Relaxed structures from a DFT study of a Si vacancy near the interface of pseudomorphic Si0.5Ge0.5 on Si(001)

They can include metastable forms and reference structures, such as a clean host or a free molecule. Learned potentials proposed many of the starting structures, and made any amorphous part.

A periodic cell (Ge120Si359, charge -2), relaxed in HSE06:
479
Lattice="12.174 12.174 0 -12.174 12.174 0 0 0 33.1968" pbc="T T T"
Si -0.59 1.815 0.679
Ge -1.838 5.472 0.671
Ge 1.835 6.66 0.73
Si -6.714 7.967 0.695
Si 5.465 7.958 0.702
Ge 9.11 9.143 0.725
Ge -3.058 9.161 0.713
Ge 0.631 10.303 0.709
Si -7.91 11.571 0.734
Si 4.268 11.567 0.739
Ge -4.267 12.769 0.7
Ge 7.904 12.761 0.706
Si -0.583 13.988 0.684
Si -9.132 15.19 0.739
Si 3.043 15.194 0.744
Si -5.502 16.434 0.68
Si 6.668 16.438 0.681
Ge -1.831 17.643 0.676
Ge 1.831 18.844 0.726
Ge 0.621 22.478 0.705
Ge 0.016 0.015 2.113
Ge -1.185 3.63 2.1
Si 2.416 4.806 2.127
Ge -6.103 6.112 2.062
Ge 6.071 6.1 2.069
Ge -2.385 7.316 2.144
Si 1.229 8.488 2.138
Si -7.285 9.763 2.104
Si 4.892 9.755 2.109
Si 8.471 10.948 2.143
Si -3.699 10.96 2.136
Ge 0.026 12.187 2.118
Si -8.524 13.378 2.119
Si 3.652 13.377 2.122
Ge -4.931 14.622 2.121
Ge 7.244 14.623 2.12
Ge -1.178 15.801 2.106
Si 2.414 16.991 2.124
Si 1.227 20.67 2.137
Ge -2.402 19.467 2.164
Si 0.617 4.253 3.522
Ge 4.239 5.446 3.522
Ge -4.279 6.735 3.539
Si -0.533 7.873 3.539
Ge 3.06 9.135 3.525
Ge -9.124 9.17 3.524
Si 6.677 10.341 3.532
Si -5.502 10.373 3.518
Ge 10.312 11.549 3.52
Ge -1.855 11.552 3.516
Si -10.324 12.787 3.511
Si 1.865 12.783 3.524
Si -6.735 13.957 3.531
Si 5.44 13.959 3.533
Ge -3.046 15.212 3.529
Ge 9.123 15.215 3.531
Si 0.626 16.43 3.53
Ge 4.227 17.66 3.516
Si -0.54 20.049 3.531
Ge -4.286 18.851 3.575
Ge 1.208 2.424 4.934
Si 0.034 6.055 4.904
Si 3.65 7.283 4.913
Si 7.277 8.532 4.919
Si -4.896 8.575 4.901
Ge -1.186 9.697 4.921
Si -9.691 11.036 4.923
Si 2.466 10.996 4.913
Si -6.101 12.17 4.918
Si 6.075 12.158 4.911
Si 0.015 18.233 4.9
Si 3.644 19.499 4.915
Ge -1.177 21.871 4.923
Ge -3.678 4.877 4.974
Ge -2.452 13.382 4.992
Ge 9.716 13.383 5.001
Ge 1.223 14.597 4.952
Ge -7.323 15.765 4.981
Ge 4.861 15.796 4.954
Ge -3.728 16.972 5.037
Ge 1.862 6.628 6.34
Ge 5.479 7.832 6.322
Ge -6.712 7.959 6.31
Ge -3.068 9.103 6.338
Ge 0.647 10.412 6.348
Si 4.267 11.569 6.29
Si -7.94 11.723 6.317
Si -4.329 12.83 6.328
Si 7.839 12.792 6.336
Ge 1.838 18.841 6.322
Ge -3.055 21.252 6.334
Ge 0.652 22.615 6.34
Si -0.604 1.813 6.377
Ge -1.78 5.481 6.36
Si -0.602 13.986 6.38
Si -9.158 15.147 6.37
Si 3.036 15.225 6.375
Si 6.681 16.413 6.366
Ge -1.793 17.629 6.354
Si -5.501 16.2 6.472
Si -1.178 3.627 7.73
Si 2.488 4.782 7.742
Ge 1.21 8.504 7.741
Ge 4.857 9.733 7.706
Ge -7.324 9.877 7.691
Ge -3.644 11.019 7.714
Ge 8.556 10.989 7.728
Ge 3.66 13.375 7.748
Si 7.257 14.6 7.72
Si -1.209 15.78 7.74
Ge 1.211 20.716 7.745
Si 0.043 0.066 7.8
Si -2.463 7.291 7.761
Si 0.004 12.209 7.792
Si 2.46 17.024 7.753
Ge -6.088 18.113 7.771
Ge 6.073 18.263 7.753
Si -2.462 19.434 7.767
Ge -8.235 13.559 7.893
Si -5.149 14.337 7.922
Ge -3.129 15.13 9.012
Ge -3.057 3.055 9.079
Si -4.286 6.797 9.128
Si -1.807 11.562 9.142
Si 10.395 11.57 9.133
Si -10.257 12.852 9.086
Si 5.483 14.043 9.148
Si -4.259 18.823 9.13
Ge 0.642 4.225 9.163
Si 4.313 5.161 9.181
Ge -0.65 7.905 9.185
Ge 3.064 9.052 9.194
Ge -9.126 9.203 9.176
Ge 6.704 10.354 9.152
Ge -5.557 10.673 9.168
Si 1.829 12.76 9.163
Ge 0.622 16.395 9.155
Si 4.241 17.635 9.152
Ge -0.648 20.079 9.178
Ge -6.119 12.904 10.358
Ge -3.677 4.94 10.505
Ge -4.916 8.676 10.525
Si -1.266 9.766 10.544
Si 2.419 10.942 10.525
Si -9.738 11.076 10.514
Ge 9.732 13.379 10.545
Si -7.281 15.386 10.536
Si 4.836 15.828 10.53
Ge -3.679 16.978 10.504
Si -1.249 21.945 10.547
Si 1.285 2.395 10.567
Si 0.042 6.072 10.555
Ge 3.71 7.092 10.56
Ge 7.32 8.473 10.558
Ge 6.109 12.232 10.571
Ge -2.43 13.384 10.553
Si 1.284 14.574 10.57
Si 0.032 18.243 10.559
Ge 3.658 19.47 10.568
Ge -7.856 11.757 11.826
Ge -1.805 5.512 11.937
Si -6.684 7.942 11.948
Si -3.071 9.226 11.942
Si 9.131 9.186 11.947
Ge 0.585 10.361 11.927
Ge 4.214 11.593 11.944
Ge -5.548 16.328 11.934
Ge 6.667 16.422 11.947
Ge -1.822 17.648 11.925
Ge 0.616 22.57 11.908
Ge -0.564 1.813 11.958
Si 1.834 6.614 11.961
Si 5.494 7.843 11.956
Si 7.935 12.802 12.003
Si -4.275 12.858 11.972
Ge -0.558 13.981 11.963
Si -9.123 15.211 11.983
Si 3.061 15.228 11.953
Si 1.822 18.821 11.954
Ge -2.495 7.37 13.341
Ge 1.226 8.477 13.32
Ge 4.885 9.704 13.318
Ge -7.279 9.832 13.26
Si -3.64 11.032 13.318
Si 8.56 10.983 13.346
Si 3.649 13.432 13.343
Ge -2.48 19.509 13.348
Ge 1.224 20.681 13.317
Ge -1.216 3.663 13.396
Si 2.433 4.841 13.37
Ge -6.117 6.119 13.39
Si -0.012 12.154 13.379
Si 12.156 12.158 13.381
Si -8.547 13.424 13.369
Si -4.802 14.615 13.409
Si 7.334 14.613 13.365
Ge -1.205 15.831 13.406
Si 2.441 17.033 13.352
Ge -6.113 18.213 13.395
Ge -9.087 9.121 14.744
Ge -5.444 10.402 14.745
Si -1.833 11.574 14.732
Si 10.355 11.56 14.749
Ge 1.829 12.792 14.738
Si -3.073 3.073 14.77
Si 0.633 4.279 14.76
Si 4.214 5.449 14.793
Si -4.266 6.68 14.779
Ge -0.636 7.958 14.784
Ge 3.064 9.071 14.785
Ge 6.731 10.372 14.753
Ge -10.357 12.787 14.757
Ge -6.69 14.013 14.767
Ge 5.483 14.013 14.765
Si -3.052 15.254 14.804
Si 0.646 16.458 14.753
Si 4.219 17.648 14.778
Si -4.266 18.827 14.776
Ge -0.627 20.13 14.784
Ge 1.215 2.471 16.194
Si -3.661 4.875 16.155
Ge 0.003 6.079 16.184
Si 3.656 7.247 16.194
Ge -4.861 8.515 16.174
Ge 7.316 8.488 16.179
Si -1.236 9.802 16.166
Ge -9.736 10.948 16.203
Ge 2.446 10.95 16.193
Si -6.091 12.19 16.191
Si 6.083 12.178 16.181
Ge -2.44 13.396 16.164
Ge 9.723 13.398 16.151
Ge 1.225 14.647 16.186
Si -7.306 15.845 16.177
Si 4.866 15.86 16.162
Si -3.647 17.052 16.177
Ge 0.018 18.256 16.184
Si 3.662 19.457 16.165
Si -1.232 21.962 16.18
Si -5.479 16.449 17.535
Si 6.692 16.452 17.527
Si -0.625 1.838 17.576
Si -1.858 5.464 17.554
Si 1.843 6.701 17.578
Si -6.717 7.904 17.553
Si 5.456 7.893 17.562
Si -3.019 9.152 17.558
Si 0.576 10.36 17.559
Si -7.885 11.575 17.573
Si 4.291 11.573 17.57
Si -4.284 12.78 17.563
Si 7.887 12.777 17.556
Si -0.612 14.01 17.577
Si -9.096 15.236 17.571
Si 3.084 15.24 17.563
Si -1.842 17.645 17.562
Si 1.859 18.89 17.566
Si -3.02 21.316 17.563
Si 0.577 22.527 17.571
Si -0.009 0.01 18.926
Si -1.237 3.657 18.929
Si 2.443 4.873 18.934
Si -6.087 6.09 18.913
Si -2.43 7.31 18.907
Si 1.209 8.533 18.914
Si -7.305 9.736 18.919
Si 4.87 9.733 18.918
Si -3.656 10.962 18.922
Si 8.515 10.959 18.919
Si -0.001 12.184 18.928
Si -8.512 13.399 18.924
Si 3.667 13.402 18.919
Si -4.875 14.621 18.907
Si 7.295 14.621 18.9
Si -1.227 15.831 18.929
Si 2.451 17.056 18.923
Si -6.084 18.257 18.923
Si -2.423 19.483 18.918
Si 1.212 20.703 18.922
Si 0.604 4.263 20.278
Si 4.267 5.481 20.291
Si -4.26 6.705 20.27
Si -0.608 7.908 20.278
Si -9.134 9.142 20.28
Si 3.037 9.141 20.276
Si -5.478 10.342 20.281
Si 6.695 10.341 20.281
Si -1.831 11.573 20.283
Si 10.339 11.572 20.283
Si -10.347 12.79 20.277
Si 1.833 12.79 20.276
Si -6.691 14.01 20.284
Si 5.484 14.01 20.282
Si -3.053 15.22 20.282
Si 9.114 15.22 20.281
Si 0.613 16.442 20.273
Si 4.27 17.657 20.287
Si -4.256 18.876 20.276
Si -0.604 20.082 20.287
Si 1.213 2.438 21.639
Si -3.657 4.878 21.636
Si 0.001 6.087 21.642
Si 3.651 7.313 21.638
Si -4.869 8.521 21.643
Si 7.307 8.521 21.644
Si -1.22 9.74 21.635
Si -9.741 10.965 21.641
Si 2.435 10.964 21.64
Si -6.085 12.175 21.636
Si 6.088 12.175 21.635
Si -2.441 13.396 21.644
Si 9.729 13.395 21.643
Si 1.219 14.615 21.635
Si -7.303 15.829 21.65
Si 4.873 15.831 21.647
Si -3.653 17.049 21.64
Si 0.004 18.259 21.645
Si 3.653 19.487 21.639
Si -1.22 21.915 21.638
Si -0.614 1.829 22.999
Si 3.039 3.046 23.001
Si -1.828 5.479 22.999
Si 1.827 6.699 23
Si -6.696 7.916 23.002
Si 5.477 7.916 23
Si -3.042 9.13 23.002
Si 9.132 9.13 23.003
Si 0.606 10.351 22.996
Si -7.913 11.571 22.998
Si 4.262 11.57 22.998
Si -4.263 12.781 23.003
Si 7.909 12.781 23.003
Si -0.609 14.004 22.997
Si 3.042 15.221 22.999
Si -5.476 16.439 23.005
Si 6.697 16.441 23.005
Si -1.825 17.651 23.001
Si 1.829 18.873 23.002
Si 0.605 22.527 22.999
Si -0.005 0.003 24.361
Si -1.22 3.654 24.361
Si 2.433 4.872 24.361
Si -6.089 6.09 24.364
Si 6.085 6.09 24.363
Si -2.435 7.304 24.362
Si 1.215 8.525 24.358
Si -7.305 9.743 24.358
Si 4.87 9.742 24.358
Si -3.653 10.955 24.362
Si 8.521 10.955 24.363
Si -0.003 12.177 24.358
Si -8.524 13.395 24.359
Si 3.651 13.394 24.358
Si -4.869 14.609 24.362
Si 7.304 14.61 24.361
Si -1.217 15.827 24.362
Si 2.435 17.045 24.361
Si -2.433 19.477 24.362
Si 1.214 20.699 24.359
Si -3.044 3.041 25.723
Si 0.606 4.265 25.722
Si 4.26 5.476 25.721
Si -4.26 6.694 25.723
Si -0.61 7.915 25.723
Si -9.133 9.133 25.716
Si 3.043 9.132 25.716
Si -5.48 10.346 25.721
Si 6.694 10.345 25.721
Si -1.827 11.566 25.722
Si 10.345 11.566 25.724
Si -10.351 12.787 25.718
Si 1.825 12.786 25.717
Si -6.697 14 25.719
Si 5.477 14.001 25.719
Si -3.042 15.214 25.723
Si 0.608 16.439 25.721
Si 4.26 17.651 25.722
Si -4.26 18.867 25.722
Si -0.609 20.089 25.723
Si 1.216 2.439 27.081
Si -3.654 4.865 27.084
Si -0.002 6.09 27.085
Si 3.648 7.304 27.076
Si -4.871 8.52 27.081
Si 7.303 8.518 27.08
Si -1.22 9.74 27.085
Si -9.741 10.96 27.075
Si 2.435 10.959 27.074
Si -6.089 12.173 27.078
Si 6.085 12.173 27.077
Si -2.434 13.389 27.087
Si 9.738 13.39 27.087
Si 1.218 14.612 27.079
Si -7.304 15.824 27.081
Si 4.87 15.824 27.081
Si -3.653 17.038 27.083
Si -0.002 18.263 27.084
Si 3.646 19.479 27.075
Si -1.221 21.914 27.084
Si -0.607 1.825 28.445
Si 3.044 3.045 28.441
Si -1.828 5.475 28.445
Si 1.826 6.699 28.443
Si -6.702 7.906 28.433
Si 5.475 7.904 28.434
Si -3.048 9.131 28.445
Si 9.124 9.13 28.444
Si 0.613 10.352 28.437
Si -7.916 11.565 28.437
Si 4.259 11.564 28.437
Si -4.266 12.78 28.442
Si 7.906 12.78 28.442
Si -0.604 13.999 28.443
Si 3.044 15.218 28.441
Si -5.478 16.427 28.445
Si 6.694 16.428 28.445
Si -1.828 17.648 28.443
Si 1.825 18.874 28.444
Si 0.61 22.526 28.437
Si -1.216 3.648 29.806
Si 2.439 4.873 29.802
Si 6.078 6.079 29.8
Si -2.445 7.3 29.802
Si 1.219 8.53 29.8
Si -7.307 9.732 29.788
Si 4.868 9.731 29.788
Si -3.656 10.959 29.806
Si 8.516 10.958 29.805
Si -12.165 12.174 29.805
Si 0.014 12.176 29.803
Si -8.525 13.39 29.799
Si 3.65 13.389 29.8
Si -4.876 14.599 29.809
Si 7.296 14.599 29.809
Si -1.214 15.822 29.805
Si 2.438 17.046 29.801
Si 6.076 18.254 29.798
Si -2.446 19.473 29.801
Si 1.217 20.705 29.799
Si -0.612 7.915 31.149
Si -0.616 20.089 31.147
Si 0.619 4.251 31.16
Si 4.26 5.476 31.175
Si -4.28 6.694 31.159
Si -9.126 9.131 31.159
Si 3.052 9.129 31.16
Si -5.491 10.346 31.155
Si 6.683 10.343 31.157
Si -1.817 11.57 31.152
Si 10.351 11.565 31.156
Si -10.339 12.777 31.174
Si 1.839 12.776 31.176
Si -6.71 13.998 31.171
Si 5.463 13.998 31.172
Si -3.043 15.207 31.16
Si 9.127 15.206 31.161
Si 0.62 16.426 31.161
Si 4.258 17.651 31.174
Si -4.277 18.865 31.162
Si 1.235 2.432 32.536
Si -3.696 4.852 32.505
Si 0.006 6.088 32.491
Si 3.669 7.314 32.529
Si -4.897 8.52 32.517
Si 7.275 8.516 32.519
Si -1.218 9.742 32.501
Si -9.702 10.954 32.532
Si 2.477 10.952 32.533
Si -6.12 12.16 32.518
Si 6.054 12.158 32.52
Si -2.406 13.391 32.522
Si 9.762 13.389 32.523
Si 1.238 14.606 32.538
Si -7.33 15.818 32.543
Si 4.843 15.818 32.543
Si -3.691 17.024 32.508
Si 0.005 18.264 32.489
Si 3.667 19.49 32.525
Si -1.227 21.908 32.506
